Relaxed point defects in Ta4SiC2 (Cmcm)

Each is one defect in a periodic cell, named by the atoms that it adds and removes. Nearby atoms may have rearranged, and its site needn't be the most stable one. Unless it was free, the lattice is the bulk crystal's, which may come from another functional.

Nb in place of one Ta atom (C20NbSi10Ta39), relaxed in r2SCAN:
70
Lattice="-8.2077 -5.1995 0 16.4155 0 0 0 0 11.0099" pbc="T T T"
Nb 0 0 0
Ta 3.28 0 0
Ta 6.567 0 0
Ta 9.848 0 0
Ta 13.136 0 0
C -1.654 -1.434 0.687
C 1.654 -1.434 0.687
C 4.925 -1.423 0.685
C 8.208 -1.424 0.685
C 11.491 -1.423 0.685
Ta -3.289 -2.793 1.221
Ta 0 -2.783 1.216
Ta 3.289 -2.793 1.221
Ta 6.564 -2.786 1.218
Ta 9.851 -2.786 1.218
Si -4.928 -4.096 2.753
Si -1.64 -4.094 2.751
Si 1.64 -4.094 2.751
Si 4.928 -4.096 2.753
Si 8.208 -4.091 2.758
Ta 1.64 -0.794 2.751
Ta 4.925 -0.79 2.753
Ta 8.208 -0.794 2.753
Ta 11.491 -0.79 2.753
Ta 14.776 -0.794 2.751
Ta -3.284 -2.789 4.286
Ta 0 -2.788 4.286
Ta 3.284 -2.789 4.286
Ta 6.566 -2.786 4.289
Ta 9.85 -2.786 4.289
C -1.642 -1.423 4.819
C 1.642 -1.423 4.819
C 4.923 -1.423 4.82
C 8.208 -1.422 4.822
C 11.492 -1.423 4.82
Ta 0 0 5.505
Ta 3.283 0 5.505
Ta 6.565 0 5.505
Ta 9.85 0 5.505
Ta 13.133 0 5.505
C -3.284 -3.777 6.19
C 0 -3.777 6.188
C 3.284 -3.777 6.19
C 6.565 -3.776 6.191
C 9.85 -3.776 6.191
Ta -1.642 -2.413 6.721
Ta 1.642 -2.413 6.721
Ta 4.924 -2.411 6.724
Ta 8.208 -2.412 6.724
Ta 11.492 -2.411 6.724
Ta -6.568 -4.406 8.259
Ta -3.283 -4.41 8.257
Ta 0 -4.406 8.257
Ta 3.283 -4.41 8.257
Ta 6.568 -4.406 8.259
Si 0 -1.109 8.252
Si 3.28 -1.104 8.256
Si 6.568 -1.105 8.259
Si 9.848 -1.105 8.259
Si 13.136 -1.104 8.256
Ta -1.644 -2.414 9.792
Ta 1.644 -2.414 9.792
Ta 4.919 -2.407 9.789
Ta 8.208 -2.417 9.794
Ta 11.497 -2.407 9.789
C -3.283 -3.777 10.325
C 0 -3.776 10.325
C 3.283 -3.777 10.325
C 6.554 -3.766 10.323
C 9.861 -3.766 10.323

Nb in place of one Si atom (C20NbSi9Ta40), relaxed in r2SCAN:
70
Lattice="-8.2077 -5.1995 0 16.4155 0 0 0 0 11.0099" pbc="T T T"
C -1.647 -1.46 0.651
C 1.654 -1.46 0.652
C 4.902 -1.394 0.681
C 8.211 -1.36 0.653
C 11.52 -1.394 0.681
Ta -3.328 -2.816 1.219
Ta 0.004 -2.822 1.186
Ta 3.335 -2.816 1.219
Ta 6.58 -2.691 1.175
Ta 9.843 -2.691 1.175
Si -5.091 -4.127 2.754
Si -1.654 -4.062 2.754
Si 1.661 -4.063 2.754
Si 5.098 -4.127 2.754
Nb 8.21 -4.122 2.755
Ta 1.627 -0.971 2.753
Ta 14.796 -0.971 2.753
Ta 4.888 -0.735 2.754
Ta 8.211 -0.74 2.754
Ta 11.535 -0.735 2.754
Ta -3.328 -2.816 4.289
Ta 0.004 -2.822 4.321
Ta 3.336 -2.816 4.289
Ta 6.58 -2.69 4.333
Ta 9.843 -2.69 4.333
C 4.902 -1.394 4.826
C 11.521 -1.394 4.826
C -1.647 -1.46 4.855
C 1.654 -1.46 4.855
C 8.211 -1.359 4.855
Ta -1.649 -5.185 5.544
Ta 1.657 -5.185 5.543
Ta 3.255 -0.013 5.522
Ta 13.167 -0.013 5.524
Ta 0.003 -0.019 5.578
C -3.305 -3.777 6.199
C 0.004 -3.783 6.215
C 3.313 -3.777 6.199
C 6.574 -3.761 6.191
C 9.848 -3.761 6.19
Ta -1.647 -2.433 6.744
Ta 1.654 -2.433 6.744
Ta 4.923 -2.395 6.742
Ta 8.211 -2.396 6.746
Ta 11.5 -2.396 6.742
Ta -6.57 -4.397 8.259
Ta -3.303 -4.417 8.259
Ta 0.004 -4.413 8.259
Ta 3.31 -4.416 8.259
Ta 6.577 -4.397 8.259
Si 0.004 -1.104 8.259
Si 3.269 -1.102 8.259
Si 6.563 -1.091 8.259
Si 9.86 -1.091 8.259
Si 13.154 -1.102 8.259
Ta -1.647 -2.433 9.773
Ta 1.654 -2.433 9.773
Ta 4.923 -2.395 9.775
Ta 8.211 -2.397 9.772
Ta 11.5 -2.396 9.775
C -3.305 -3.777 10.319
C 0.004 -3.783 10.303
C 3.312 -3.777 10.319
C 6.574 -3.761 10.327
C 9.848 -3.761 10.327
Ta 0.003 -0.019 10.94
Ta -1.649 -5.185 10.974
Ta 1.657 -5.185 10.974
Ta 3.256 -0.013 10.994
Ta 13.167 -0.013 10.993

Nb in place of one C atom (C19NbSi10Ta40), relaxed in r2SCAN:
70
Lattice="-8.2077 -5.1995 0 16.4155 0 0 0 0 11.0099" pbc="T T T"
Ta -4.964 -5.159 0.087
Ta 4.981 -5.142 0.085
C 11.578 -1.407 0.614
C -1.668 -1.36 0.692
C 1.644 -1.377 0.704
C 4.884 -1.404 0.684
Nb 8.551 -0.277 0.975
Ta -3.279 -2.761 1.212
Ta 3.264 -2.774 1.213
Ta 6.563 -2.712 1.215
Ta 9.918 -2.746 1.199
Ta -0.028 -2.635 1.196
Si -1.519 -4.158 2.706
Si -4.917 -4.102 2.686
Si 4.899 -4.097 2.658
Si 8.21 -3.995 2.719
Ta 11.395 -0.774 2.735
Ta 1.62 -0.753 2.782
Ta 4.962 -0.787 2.767
Ta 14.775 -0.73 2.779
Si 1.486 -4.118 2.852
Ta 8.129 -1.076 3.149
Ta -3.277 -2.81 4.244
Ta -0.037 -2.766 4.335
Ta 3.266 -2.806 4.254
Ta 6.5 -2.928 4.354
Ta 9.873 -2.898 4.351
C 4.917 -1.472 4.813
C 11.494 -1.463 4.787
C -1.683 -1.435 4.814
C 1.641 -1.446 4.818
C 8.203 -1.558 5.099
Ta 3.287 -0.051 5.515
Ta 13.115 -0.049 5.531
Ta -0.013 -0.077 5.573
Ta 6.55 -0.064 5.611
Ta 9.843 -0.054 5.558
C -3.277 -3.815 6.143
C 3.271 -3.794 6.125
C 9.859 -3.862 6.241
C -0.007 -3.811 6.208
C 6.54 -3.858 6.262
Ta 11.506 -2.473 6.693
Ta -1.659 -2.442 6.717
Ta 1.641 -2.436 6.714
Ta 4.928 -2.435 6.725
Ta 8.199 -2.575 6.837
Si 9.879 -1.122 8.134
Ta -3.304 -4.432 8.216
Ta 3.334 -4.358 8.186
Si 3.287 -1.16 8.222
Si 6.576 -1.088 8.229
Si 13.115 -1.135 8.194
Ta -6.556 -4.493 8.287
Ta 6.547 -4.472 8.31
Ta 0.015 -4.393 8.298
Si -0.009 -1.16 8.258
Ta 11.497 -2.466 9.703
Ta -1.664 -2.372 9.779
Ta 1.638 -2.383 9.794
Ta 4.959 -2.39 9.756
Ta 8.225 -2.365 9.781
C 9.858 -3.764 10.311
C -3.339 -3.725 10.296
C 3.38 -3.677 10.29
C 6.578 -3.735 10.335
C -0.018 -3.822 10.391
Ta 10.279 -0.076 10.434
Ta -1.924 -5.192 10.706
Ta 8.212 -5.139 11.004
